Relaxed surfaces of IrIn31Sb32 (Cm)

Miller indices refer to the conventional cell with roughly a = 30.4 Å, b = 9.2 Å, c = 15.9 Å, beta = 100.1°. A slab's termination, or an adsorbate's site, needn't be the most stable one. Unless it was free, the lattice is the bulk crystal's, which may come from another functional.

A (511) slab (62 In, 2 Ir and 64 Sb atoms), relaxed in RPBE with the first 64 atoms held:
128
Lattice="18.945 0 0 9.4177 26.8194 0 0 0 21.7787" pbc="T T F"
In 14.261 6.619 9.706
Sb 11.655 11.801 9.744
In 9.464 26.741 9.742
Sb 7.168 4.946 9.776
Sb 11.898 4.946 9.781
Sb 2.431 4.952 9.766
Sb 16.634 4.953 9.76
In 4.801 6.631 9.783
In 9.533 6.628 9.769
In 19.003 6.624 9.771
Sb 16.582 11.637 9.752
Sb 21.395 11.658 9.776
Sb 7.438 11.846 9.785
In 4.862 13.323 9.791
Ir 9.566 13.317 9.837
In 14.197 13.324 9.773
In 18.995 13.328 9.779
Sb 7.145 18.341 9.802
Sb 11.877 18.36 9.779
Sb 16.618 18.361 9.774
Sb 21.358 18.354 9.789
In 9.5 20.024 9.782
In 14.253 20.039 9.764
In 18.993 20.037 9.783
Sb 21.357 25.02 9.812
Sb 26.051 25.026 9.804
Sb 11.853 25.078 9.757
Sb 16.612 25.076 9.767
In 14.233 26.746 9.773
In 19.001 26.739 9.81
In 23.699 26.723 9.789
In 23.727 20.023 9.875
Sb 9.482 14.866 11.903
Sb 4.804 1.603 12.142
Sb 14.269 1.598 12.142
Sb 19.007 1.607 12.116
In 2.436 3.283 12.137
In 7.175 3.28 12.148
In 16.63 3.274 12.139
Sb 4.822 8.33 12.143
Sb 9.522 8.298 12.142
Sb 14.226 8.33 12.074
Sb 18.994 8.312 12.133
In 7.199 10.03 12.122
In 11.846 10.025 12.105
In 16.615 9.984 12.131
In 21.372 9.98 12.142
Sb 14.236 15.01 12.134
Sb 23.737 15.023 12.144
In 11.842 16.647 12.115
In 16.617 16.688 12.147
Sb 9.5 21.714 12.141
Sb 14.233 21.721 12.136
In 11.865 23.408 12.138
In 16.608 23.4 12.142
Sb 9.536 1.59 12.2
In 11.897 3.267 12.158
Sb 19.002 15.033 12.154
In 7.169 16.683 12.179
In 21.391 16.732 12.192
Sb 18.977 21.712 12.155
In 21.382 23.331 12.206
In 26.048 23.337 12.199
Sb 23.717 21.511 12.446
Sb 4.808 1.294 7.174
Sb 9.553 1.271 7.205
Sb 14.274 1.276 7.192
Sb 19.005 1.296 7.154
Sb 9.53 8.038 7.201
Sb 19.018 7.988 7.169
Sb 4.85 8.08 7.234
Sb 14.238 8.054 7.153
Sb 14.308 14.666 7.16
Sb 18.995 14.693 7.182
Sb 23.684 14.66 7.176
Sb 9.505 21.396 7.186
Sb 14.24 21.417 7.173
Sb 18.969 21.401 7.183
Sb 23.709 21.363 7.263
Sb 9.526 14.61 7.645
In 16.643 9.407 7.944
In 2.435 2.714 7.957
In 7.179 2.706 7.974
In 11.912 2.711 7.976
In 16.638 2.717 7.956
In 21.372 9.423 7.979
In 7.222 9.518 8.049
In 11.878 9.482 8
In 12.001 16.13 7.982
In 16.643 16.133 7.966
In 21.35 16.135 7.973
In 7.049 16.151 7.955
In 11.869 22.834 7.962
In 16.607 22.841 7.961
In 21.339 22.808 7.98
In 26.078 22.806 7.983
In 14.251 6.114 13.909
In 18.997 6.079 13.939
In 9.512 12.723 13.885
In 4.762 12.783 13.934
In 14.264 12.775 13.934
In 18.987 12.784 13.942
In 9.485 26.209 13.946
In 4.808 6.092 13.951
In 9.536 6.072 13.965
In 9.417 19.503 13.974
In 14.218 19.473 13.95
In 19.049 19.511 13.999
In 14.228 26.192 13.956
In 18.974 26.169 14.003
In 23.707 26.194 13.973
Ir 23.726 19.982 14.471
Sb 6.757 18.39 14.602
Sb 21.725 18.413 14.611
Sb 2.429 4.668 14.722
Sb 7.163 4.655 14.744
Sb 11.916 4.667 14.74
Sb 16.614 4.679 14.714
Sb 16.623 11.35 14.728
Sb 7.134 11.359 14.727
Sb 11.893 11.351 14.709
Sb 21.351 11.355 14.738
Sb 11.806 18.022 14.718
Sb 16.635 18.063 14.742
Sb 11.853 24.777 14.73
Sb 16.587 24.756 14.745
Sb 21.348 24.766 14.779
Sb 26.082 24.784 14.763

A (511) slab (62 In, 2 Ir and 64 Sb atoms), relaxed in RPBE with the first 64 atoms held:
128
Lattice="18.945 0 0 9.4177 26.8194 0 0 0 21.7787" pbc="T T F"
Sb 21.348 24.766 5.749
Sb 2.429 4.668 5.806
Sb 7.163 4.655 5.785
Sb 11.916 4.667 5.789
Sb 16.614 4.679 5.815
Sb 16.623 11.35 5.801
Sb 7.134 11.359 5.802
Sb 11.893 11.351 5.819
Sb 21.351 11.355 5.791
Sb 11.806 18.022 5.811
Sb 16.635 18.063 5.787
Sb 11.853 24.777 5.799
Sb 16.587 24.756 5.784
Sb 26.082 24.784 5.766
Sb 6.757 18.39 5.927
Sb 21.725 18.413 5.917
Ir 23.726 19.982 6.058
In 19.049 19.511 6.53
In 18.974 26.169 6.526
In 4.808 6.092 6.577
In 9.536 6.072 6.564
In 14.251 6.114 6.619
In 18.997 6.079 6.59
In 9.512 12.723 6.643
In 4.762 12.783 6.595
In 14.264 12.775 6.595
In 18.987 12.784 6.586
In 9.417 19.503 6.555
In 14.218 19.473 6.578
In 9.485 26.209 6.583
In 14.228 26.192 6.573
In 23.707 26.194 6.556
Sb 23.717 21.511 8.083
Sb 9.536 1.59 8.329
In 7.169 16.683 8.35
In 21.391 16.732 8.336
In 21.382 23.331 8.323
In 26.048 23.337 8.33
Sb 4.804 1.603 8.386
Sb 14.269 1.598 8.386
Sb 19.007 1.607 8.413
In 2.436 3.283 8.392
In 7.175 3.28 8.38
In 11.897 3.267 8.371
In 16.63 3.274 8.39
Sb 4.822 8.33 8.386
Sb 9.522 8.298 8.386
Sb 18.994 8.312 8.395
In 7.199 10.03 8.407
In 11.846 10.025 8.423
In 16.615 9.984 8.398
In 21.372 9.98 8.386
Sb 14.236 15.01 8.395
Sb 19.002 15.033 8.375
Sb 23.737 15.023 8.385
In 11.842 16.647 8.414
In 16.617 16.688 8.382
Sb 9.5 21.714 8.388
Sb 14.233 21.721 8.393
Sb 18.977 21.712 8.374
In 11.865 23.408 8.391
In 16.608 23.4 8.387
Sb 14.226 8.33 8.454
Sb 9.482 14.866 8.625
Sb 7.169 4.978 10.749
Sb 11.898 4.969 10.747
Sb 16.627 11.706 10.743
Sb 21.387 11.695 10.737
Sb 7.358 11.843 10.71
Sb 11.696 11.827 10.736
Ir 9.532 13.264 10.656
Sb 7.124 18.386 10.703
Sb 11.884 18.402 10.732
Sb 16.612 18.397 10.739
Sb 21.353 18.385 10.729
In 23.708 20.11 10.683
Sb 16.596 25.095 10.747
Sb 21.348 25.059 10.681
Sb 26.049 25.057 10.697
Sb 2.435 4.988 10.758
Sb 16.632 4.98 10.761
In 4.806 6.711 10.849
In 4.836 13.404 10.84
In 19.016 13.425 10.848
In 18.989 20.106 10.844
Sb 11.858 25.093 10.761
In 18.975 26.796 10.791
In 23.696 26.79 10.841
In 9.535 6.694 10.853
In 14.259 6.693 10.9
In 19.002 6.696 10.859
In 14.217 13.391 10.856
In 9.49 20.098 10.854
In 14.252 20.125 10.861
In 9.475 26.786 10.852
In 14.225 26.816 10.854
In 7.208 9.574 12.52
In 11.876 9.56 12.544
In 11.98 16.181 12.537
In 2.436 2.783 12.596
In 7.171 2.772 12.585
In 11.911 2.767 12.584
In 16.635 2.776 12.597
In 16.651 9.513 12.591
In 21.366 9.505 12.585
In 7.062 16.201 12.554
In 16.632 16.215 12.594
In 21.359 16.217 12.597
In 11.859 22.898 12.609
In 16.61 22.909 12.605
In 21.328 22.891 12.557
In 26.076 22.879 12.562
Sb 9.52 14.596 12.823
Sb 23.699 21.442 13.291
Sb 9.545 1.337 13.378
Sb 14.273 1.343 13.414
Sb 4.804 1.365 13.429
Sb 19.006 1.361 13.418
Sb 9.534 8.123 13.392
Sb 19.007 8.085 13.428
Sb 4.834 8.157 13.381
Sb 14.25 8.158 13.42
Sb 23.694 14.747 13.425
Sb 14.294 14.752 13.436
Sb 18.994 14.792 13.422
Sb 9.493 21.473 13.425
Sb 14.239 21.499 13.435
Sb 18.973 21.48 13.418

A (511) slab with C added as an adsorbate (1 C, 62 In, 2 Ir and 64 Sb atoms), relaxed in RPBE with the first 64 atoms held:
129
Lattice="18.945 0 0 9.4177 26.8194 0 0 0 21.7787" pbc="T T F"
Sb 4.808 1.294 5.924
Sb 14.274 1.276 5.942
Sb 19.005 1.296 5.904
Sb 19.018 7.988 5.919
Sb 14.238 8.054 5.903
Sb 14.308 14.666 5.91
Sb 18.995 14.693 5.932
Sb 23.684 14.66 5.926
Sb 9.505 21.396 5.936
Sb 14.24 21.417 5.923
Sb 18.969 21.401 5.933
Sb 9.553 1.271 5.955
Sb 9.53 8.038 5.951
Sb 4.85 8.08 5.984
Sb 23.709 21.363 6.013
Sb 9.526 14.61 6.395
In 2.435 2.714 6.707
In 7.179 2.706 6.724
In 11.912 2.711 6.726
In 16.638 2.717 6.706
In 16.643 9.407 6.694
In 21.372 9.423 6.729
In 11.878 9.482 6.75
In 12.001 16.13 6.732
In 16.643 16.133 6.716
In 21.35 16.135 6.723
In 7.049 16.151 6.705
In 11.869 22.834 6.712
In 16.607 22.841 6.711
In 21.339 22.808 6.73
In 26.078 22.806 6.733
In 7.222 9.518 6.799
Sb 7.168 4.946 8.526
Sb 11.898 4.946 8.531
Sb 2.431 4.952 8.516
Sb 16.634 4.953 8.51
In 4.801 6.631 8.533
In 9.533 6.628 8.519
In 14.261 6.619 8.456
In 19.003 6.624 8.521
Sb 16.582 11.637 8.502
Sb 21.395 11.658 8.526
Sb 7.438 11.846 8.535
Sb 11.655 11.801 8.494
In 4.862 13.323 8.541
In 14.197 13.324 8.523
In 18.995 13.328 8.529
Sb 11.877 18.36 8.529
Sb 16.618 18.361 8.524
Sb 21.358 18.354 8.539
In 9.5 20.024 8.532
In 14.253 20.039 8.514
In 18.993 20.037 8.533
Sb 11.853 25.078 8.507
Sb 16.612 25.076 8.517
In 9.464 26.741 8.492
In 14.233 26.746 8.523
In 23.699 26.723 8.539
Ir 9.566 13.317 8.587
Sb 7.145 18.341 8.552
In 23.727 20.023 8.625
Sb 21.357 25.02 8.562
Sb 26.051 25.026 8.554
In 19.001 26.739 8.56
Sb 9.486 14.99 10.542
Sb 14.249 8.346 10.813
Sb 4.805 1.63 10.886
Sb 9.547 1.629 10.915
Sb 14.279 1.613 10.898
Sb 19.009 1.626 10.863
Sb 9.529 8.318 10.888
Sb 19.001 8.339 10.873
Sb 4.812 8.369 10.871
In 11.867 10.065 10.935
Sb 14.26 15.04 10.861
Sb 19.019 15.051 10.898
Sb 23.711 15.069 10.878
Sb 9.504 21.75 10.882
Sb 14.233 21.733 10.882
Sb 18.966 21.765 10.881
In 2.432 3.342 10.983
In 7.174 3.343 10.996
In 11.919 3.339 11.006
In 16.638 3.341 10.984
In 16.623 10.046 10.97
In 7.202 10.084 10.96
In 21.367 10.059 10.99
In 11.872 16.722 10.952
In 7.131 16.781 11.007
In 16.637 16.751 10.992
In 21.362 16.836 11.04
In 26.012 23.389 11.047
In 11.869 23.471 10.975
In 16.591 23.475 10.985
Sb 23.703 21.551 11.07
In 21.399 23.396 11.052
In 9.524 12.851 12.543
In 19.005 6.149 12.722
In 4.816 6.172 12.724
In 14.255 6.176 12.698
In 14.268 12.84 12.696
In 18.994 12.845 12.734
In 4.772 12.866 12.706
In 14.237 19.531 12.724
In 9.628 19.57 12.74
In 18.869 19.598 12.748
In 9.474 26.251 12.715
In 14.224 26.259 12.739
In 9.539 6.135 12.751
In 18.978 26.241 12.752
In 23.702 26.245 12.764
Ir 23.752 19.819 13.117
Sb 7.051 18.437 13.4
Sb 21.465 18.511 13.421
Sb 2.44 4.751 13.539
Sb 16.623 4.756 13.536
Sb 16.622 11.421 13.544
Sb 7.172 11.484 13.506
Sb 11.87 11.46 13.484
Sb 11.852 24.846 13.546
Sb 7.162 4.735 13.564
Sb 11.92 4.743 13.567
Sb 21.368 11.436 13.562
Sb 11.905 18.051 13.562
Sb 16.581 18.101 13.587
Sb 16.591 24.843 13.561
Sb 21.337 24.835 13.6
Sb 26.074 24.839 13.589
C 23.773 20.985 14.356

A (511) slab with C added as an adsorbate (1 C, 62 In, 2 Ir and 64 Sb atoms), relaxed in RPBE with the first 64 atoms held:
129
Lattice="18.945 0 0 9.4177 26.8194 0 0 0 21.7787" pbc="T T F"
Sb 21.348 24.766 5.749
Sb 2.429 4.668 5.806
Sb 7.163 4.655 5.785
Sb 11.916 4.667 5.789
Sb 16.614 4.679 5.815
Sb 16.623 11.35 5.801
Sb 7.134 11.359 5.802
Sb 11.893 11.351 5.819
Sb 21.351 11.355 5.791
Sb 11.806 18.022 5.811
Sb 16.635 18.063 5.787
Sb 11.853 24.777 5.799
Sb 16.587 24.756 5.784
Sb 26.082 24.784 5.766
Sb 6.757 18.39 5.927
Sb 21.725 18.413 5.917
Ir 23.726 19.982 6.058
In 19.049 19.511 6.53
In 18.974 26.169 6.526
In 4.808 6.092 6.577
In 9.536 6.072 6.564
In 14.251 6.114 6.619
In 18.997 6.079 6.59
In 9.512 12.723 6.643
In 4.762 12.783 6.595
In 14.264 12.775 6.595
In 18.987 12.784 6.586
In 9.417 19.503 6.555
In 14.218 19.473 6.578
In 9.485 26.209 6.583
In 14.228 26.192 6.573
In 23.707 26.194 6.556
Sb 23.717 21.511 8.083
Sb 9.536 1.59 8.329
In 7.169 16.683 8.35
In 21.391 16.732 8.336
In 21.382 23.331 8.323
In 26.048 23.337 8.33
Sb 4.804 1.603 8.386
Sb 14.269 1.598 8.386
Sb 19.007 1.607 8.413
In 2.436 3.283 8.392
In 7.175 3.28 8.38
In 11.897 3.267 8.371
In 16.63 3.274 8.39
Sb 4.822 8.33 8.386
Sb 9.522 8.298 8.386
Sb 18.994 8.312 8.395
In 7.199 10.03 8.407
In 11.846 10.025 8.423
In 16.615 9.984 8.398
In 21.372 9.98 8.386
Sb 14.236 15.01 8.395
Sb 19.002 15.033 8.375
Sb 23.737 15.023 8.385
In 11.842 16.647 8.414
In 16.617 16.688 8.382
Sb 9.5 21.714 8.388
Sb 14.233 21.721 8.393
Sb 18.977 21.712 8.374
In 11.865 23.408 8.391
In 16.608 23.4 8.387
Sb 14.226 8.33 8.454
Sb 9.482 14.866 8.625
Sb 7.17 4.974 10.745
Sb 11.901 4.965 10.742
Sb 16.613 11.702 10.749
Sb 21.423 11.696 10.74
Ir 9.581 13.275 10.742
Sb 7.16 18.402 10.704
Sb 11.868 18.416 10.731
Sb 16.609 18.385 10.75
Sb 21.357 18.369 10.74
In 23.713 20.091 10.677
Sb 16.596 25.095 10.746
Sb 21.353 25.055 10.684
Sb 26.048 25.059 10.696
Sb 2.439 4.986 10.755
Sb 16.64 4.977 10.757
Sb 11.742 11.735 10.818
Sb 7.387 11.778 10.754
In 4.907 13.376 10.819
In 14.181 13.374 10.85
In 19.024 13.381 10.827
In 18.99 20.093 10.844
Sb 11.861 25.097 10.758
In 18.979 26.792 10.789
In 23.697 26.792 10.842
In 4.81 0 10.855
In 4.809 6.709 10.852
In 9.538 6.689 10.857
In 14.266 6.683 10.901
In 19.009 6.697 10.861
In 9.503 20.138 10.871
In 14.25 20.118 10.86
In 9.474 26.786 10.852
C 9.718 14.343 12.113
In 7.212 9.52 12.541
In 21.341 22.877 12.548
In 2.432 2.782 12.594
In 7.179 2.77 12.582
In 11.908 2.765 12.581
In 16.641 2.776 12.595
In 11.894 9.473 12.6
In 16.65 9.502 12.592
In 21.384 9.5 12.582
In 16.625 16.179 12.591
In 21.372 16.177 12.59
In 11.871 22.911 12.615
In 16.613 22.905 12.6
In 26.068 22.884 12.563
In 7.051 16.394 12.724
In 11.996 16.396 12.738
Sb 23.706 21.42 13.286
Sb 9.548 1.327 13.377
Sb 14.275 1.348 13.413
Sb 4.805 1.373 13.428
Sb 19.007 1.355 13.419
Sb 4.832 8.123 13.399
Sb 9.53 8.051 13.428
Sb 14.284 8.096 13.448
Sb 19.018 8.088 13.426
Sb 23.756 14.746 13.414
Sb 14.244 14.76 13.434
Sb 18.998 14.759 13.406
Sb 9.496 21.505 13.442
Sb 14.243 21.495 13.433
Sb 18.978 21.481 13.414
Sb 9.528 15.333 13.979

A (511) slab with C added as an adsorbate (1 C, 62 In, 2 Ir and 64 Sb atoms), relaxed in RPBE with the first 64 atoms held:
129
Lattice="18.945 0 0 9.4177 26.8194 0 0 0 21.7787" pbc="T T F"
Sb 4.808 1.294 5.924
Sb 14.274 1.276 5.942
Sb 19.005 1.296 5.904
Sb 19.018 7.988 5.919
Sb 14.238 8.054 5.903
Sb 14.308 14.666 5.91
Sb 18.995 14.693 5.932
Sb 23.684 14.66 5.926
Sb 9.505 21.396 5.936
Sb 14.24 21.417 5.923
Sb 18.969 21.401 5.933
Sb 9.553 1.271 5.955
Sb 9.53 8.038 5.951
Sb 4.85 8.08 5.984
Sb 23.709 21.363 6.013
Sb 9.526 14.61 6.395
In 2.435 2.714 6.707
In 7.179 2.706 6.724
In 11.912 2.711 6.726
In 16.638 2.717 6.706
In 16.643 9.407 6.694
In 21.372 9.423 6.729
In 11.878 9.482 6.75
In 12.001 16.13 6.732
In 16.643 16.133 6.716
In 21.35 16.135 6.723
In 7.049 16.151 6.705
In 11.869 22.834 6.712
In 16.607 22.841 6.711
In 21.339 22.808 6.73
In 26.078 22.806 6.733
In 7.222 9.518 6.799
Sb 7.168 4.946 8.526
Sb 11.898 4.946 8.531
Sb 2.431 4.952 8.516
Sb 16.634 4.953 8.51
In 4.801 6.631 8.533
In 9.533 6.628 8.519
In 14.261 6.619 8.456
In 19.003 6.624 8.521
Sb 16.582 11.637 8.502
Sb 21.395 11.658 8.526
Sb 7.438 11.846 8.535
Sb 11.655 11.801 8.494
In 4.862 13.323 8.541
In 14.197 13.324 8.523
In 18.995 13.328 8.529
Sb 11.877 18.36 8.529
Sb 16.618 18.361 8.524
Sb 21.358 18.354 8.539
In 9.5 20.024 8.532
In 14.253 20.039 8.514
In 18.993 20.037 8.533
Sb 11.853 25.078 8.507
Sb 16.612 25.076 8.517
In 9.464 26.741 8.492
In 14.233 26.746 8.523
In 23.699 26.723 8.539
Ir 9.566 13.317 8.587
Sb 7.145 18.341 8.552
In 23.727 20.023 8.625
Sb 21.357 25.02 8.562
Sb 26.051 25.026 8.554
In 19.001 26.739 8.56
Sb 9.57 14.961 10.556
Sb 14.256 8.339 10.815
Sb 4.802 1.63 10.886
Sb 9.543 1.633 10.912
Sb 14.276 1.621 10.894
Sb 19.007 1.632 10.86
Sb 9.533 8.317 10.888
Sb 19.003 8.337 10.873
Sb 4.811 8.366 10.872
In 11.876 10.061 10.927
Sb 14.288 15.039 10.864
Sb 19.052 15.049 10.874
Sb 23.692 15.069 10.886
In 7.185 16.655 10.935
Sb 14.229 21.742 10.877
Sb 9.467 21.753 10.884
Sb 18.96 21.75 10.895
In 2.432 3.346 10.984
In 7.17 3.346 10.996
In 11.915 3.344 11.006
In 16.637 3.347 10.985
In 16.627 10.045 10.969
In 7.203 10.079 10.953
In 21.369 10.058 10.989
In 11.919 16.737 10.961
In 16.674 16.743 10.99
Sb 23.678 21.68 10.984
In 21.339 23.443 11.048
In 11.853 23.464 10.975
In 16.59 23.474 10.989
In 21.38 16.901 11.097
In 26.007 23.461 11.069
In 9.54 12.822 12.557
In 19.005 6.149 12.723
In 4.815 6.171 12.726
In 14.258 6.173 12.701
In 14.282 12.835 12.697
In 4.774 12.859 12.705
In 18.994 12.854 12.712
In 14.3 19.546 12.718
In 9.678 19.575 12.715
Ir 23.12 19.774 12.708
In 9.478 26.276 12.73
In 14.219 26.257 12.736
In 9.539 6.135 12.751
In 18.989 19.605 12.793
In 18.962 26.263 12.765
In 23.685 26.271 12.775
C 24.673 19.155 13.073
Sb 2.44 4.749 13.542
Sb 16.626 4.752 13.542
Sb 11.892 11.441 13.486
Sb 16.635 11.418 13.543
Sb 7.174 11.474 13.503
Sb 11.843 24.844 13.546
Sb 7.161 4.733 13.566
Sb 11.92 4.741 13.57
Sb 21.363 11.436 13.557
Sb 7.4 17.984 13.621
Sb 11.959 18.085 13.562
Sb 16.641 18.128 13.568
Sb 16.586 24.844 13.565
Sb 21.322 24.855 13.608
Sb 26.067 24.876 13.614
Sb 21.31 18.164 13.727

A (511) slab (62 In, 2 Ir and 64 Sb atoms), relaxed in RPBE with the first 64 atoms held:
128
Lattice="18.945 0 0 9.4177 26.8194 0 0 0 21.7787" pbc="T T F"
Sb 4.808 1.294 5.924
Sb 14.274 1.276 5.942
Sb 19.005 1.296 5.904
Sb 19.018 7.988 5.919
Sb 14.238 8.054 5.903
Sb 14.308 14.666 5.91
Sb 18.995 14.693 5.932
Sb 23.684 14.66 5.926
Sb 9.505 21.396 5.936
Sb 14.24 21.417 5.923
Sb 18.969 21.401 5.933
Sb 9.553 1.271 5.955
Sb 9.53 8.038 5.951
Sb 4.85 8.08 5.984
Sb 23.709 21.363 6.013
Sb 9.526 14.61 6.395
In 2.435 2.714 6.707
In 7.179 2.706 6.724
In 11.912 2.711 6.726
In 16.638 2.717 6.706
In 16.643 9.407 6.694
In 21.372 9.423 6.729
In 11.878 9.482 6.75
In 12.001 16.13 6.732
In 16.643 16.133 6.716
In 21.35 16.135 6.723
In 7.049 16.151 6.705
In 11.869 22.834 6.712
In 16.607 22.841 6.711
In 21.339 22.808 6.73
In 26.078 22.806 6.733
In 7.222 9.518 6.799
Sb 7.168 4.946 8.526
Sb 11.898 4.946 8.531
Sb 2.431 4.952 8.516
Sb 16.634 4.953 8.51
In 4.801 6.631 8.533
In 9.533 6.628 8.519
In 14.261 6.619 8.456
In 19.003 6.624 8.521
Sb 16.582 11.637 8.502
Sb 21.395 11.658 8.526
Sb 7.438 11.846 8.535
Sb 11.655 11.801 8.494
In 4.862 13.323 8.541
In 14.197 13.324 8.523
In 18.995 13.328 8.529
Sb 11.877 18.36 8.529
Sb 16.618 18.361 8.524
Sb 21.358 18.354 8.539
In 9.5 20.024 8.532
In 14.253 20.039 8.514
In 18.993 20.037 8.533
Sb 11.853 25.078 8.507
Sb 16.612 25.076 8.517
In 9.464 26.741 8.492
In 14.233 26.746 8.523
In 23.699 26.723 8.539
Ir 9.566 13.317 8.587
Sb 7.145 18.341 8.552
In 23.727 20.023 8.625
Sb 21.357 25.02 8.562
Sb 26.051 25.026 8.554
In 19.001 26.739 8.56
Sb 9.489 14.989 10.547
Sb 14.247 8.342 10.815
Sb 4.806 1.632 10.884
Sb 9.548 1.63 10.914
Sb 14.279 1.617 10.896
Sb 19.009 1.629 10.861
Sb 9.529 8.317 10.888
Sb 18.998 8.336 10.875
Sb 4.81 8.364 10.873
In 11.867 10.065 10.931
Sb 23.723 15.047 10.878
Sb 14.251 15.059 10.867
Sb 19.012 15.051 10.905
Sb 14.236 21.727 10.892
Sb 9.505 21.766 10.87
Sb 18.973 21.774 10.877
In 2.432 3.344 10.983
In 7.174 3.345 10.996
In 11.918 3.342 11.007
In 16.638 3.344 10.984
In 16.62 10.043 10.968
In 7.2 10.082 10.952
In 21.365 10.054 10.985
In 11.852 16.739 10.964
In 7.136 16.767 11.008
In 16.638 16.762 10.999
In 21.38 16.801 11.022
In 11.882 23.478 10.982
In 16.588 23.479 10.994
Sb 23.712 21.559 11.07
In 21.373 23.43 11.064
In 26.049 23.427 11.054
In 9.522 12.849 12.541
In 19.004 6.146 12.723
In 4.814 6.168 12.725
In 14.255 6.174 12.7
In 4.773 12.843 12.705
In 14.264 12.85 12.69
In 18.99 12.838 12.732
In 9.416 19.598 12.741
In 9.487 26.271 12.732
In 14.232 26.267 12.743
In 9.539 6.135 12.75
In 14.221 19.529 12.757
In 19.048 19.62 12.762
In 18.975 26.26 12.77
In 23.706 26.262 12.772
Ir 23.727 20.094 13.147
Sb 6.752 18.503 13.397
Sb 21.731 18.532 13.39
Sb 2.438 4.747 13.541
Sb 16.622 4.752 13.54
Sb 16.614 11.422 13.539
Sb 7.177 11.472 13.506
Sb 11.871 11.461 13.48
Sb 11.793 18.11 13.548
Sb 7.162 4.732 13.565
Sb 11.918 4.74 13.569
Sb 21.362 11.426 13.561
Sb 16.658 18.152 13.567
Sb 16.595 24.848 13.57
Sb 11.859 24.855 13.554
Sb 21.339 24.855 13.614
Sb 26.081 24.86 13.599
